Li4ZnAs2 (R-3m)

Li4ZnAs2 was derived from Na4ZnAs2 (R-3m; itself a constructed crystal) by replacing Na by Li.

We optimised the atoms and lattice with plane-wave r2SCAN in VASP, keeping the symmetry. We then ran the hybrid HSE06 (VASP) on the result.

Computing times, on virtual CPUs of a shared AMD EPYC server
Method | k-points | One run
r2SCAN (VASP) | 7×7×7 | not given
rSCAN (GPAW) | 7×7×7 | 6.8 min on 2 CPUs
HSE06 (VASP) | 4×4×4 | not given
PBE0 (VASP) | 4×4×4 | not given
One run is the wall time to compute the 7-atom cell from scratch, at fixed geometry with those k-points, plus any analysis of its bands, orbitals and charges, which differs between methods.

For the thermal conductivity, force constants were fitted to randomly displaced supercells, with k-meshes of their own, for the phonons' Boltzmann equation with three-phonon, four-phonon and isotope scattering. The crystal is perfect, ordered and at its 0 K volume, and conduction and scattering by electrons are left out. With r2SCAN or PBEsol, half of about 90 measured crystals came within a fifth and nine in ten within a factor of 2, not counting the softest and most anharmonic, for which no value is given. Heat that tunnels between modes is added, by Wigner's formula. Where no program gave Born charges under r2SCAN, PBEsol's were used, which in eleven tests changed a value by up to 4%.

data_Li4ZnAs2
_symmetry_space_group_name_H-M 'R-3m'
_symmetry_Int_Tables_number 166
_cell_length_a 4.483
_cell_length_b 4.483
_cell_length_c 23.797
_cell_angle_alpha 90
_cell_angle_beta 90
_cell_angle_gamma 120
loop_
_atom_site_label
_atom_site_fract_x
_atom_site_fract_y
_atom_site_fract_z
Li1 0 0 0.2072
Li2 0 0 0.4129
Zn1 0 0 0
As1 0 0 0.096

Property | Method and value
Band gap (eV) | r2SCAN gives 1.04, HSE06 gives 1.35
Formation energy (eV/atom) | r2SCAN gives −0.683
Volume per atom (Å³) | r2SCAN gives 19.72
Mean lattice thermal conductivity at 300 K (W/(m K)) | r2SCAN gives 4.24

In r2SCAN the gap is indirect; the valence edge is mainly As p; the conduction edge is mainly Zn p and As p. PBE0 typically makes a semiconductor's gap 0.5 eV too wide. The hybrid PBE0 in the program VASP disagrees on the band gap, giving 2.01 eV. LDA+SOC in the program GPAW disagrees on the band gap, giving 0.59 eV.

At 0 K, PBEsol in the program VASP finds no imaginary vibration at the zone centre, though the machine-learned potential PET-MAD-S 1.6 finds almost no stiffness against one strain.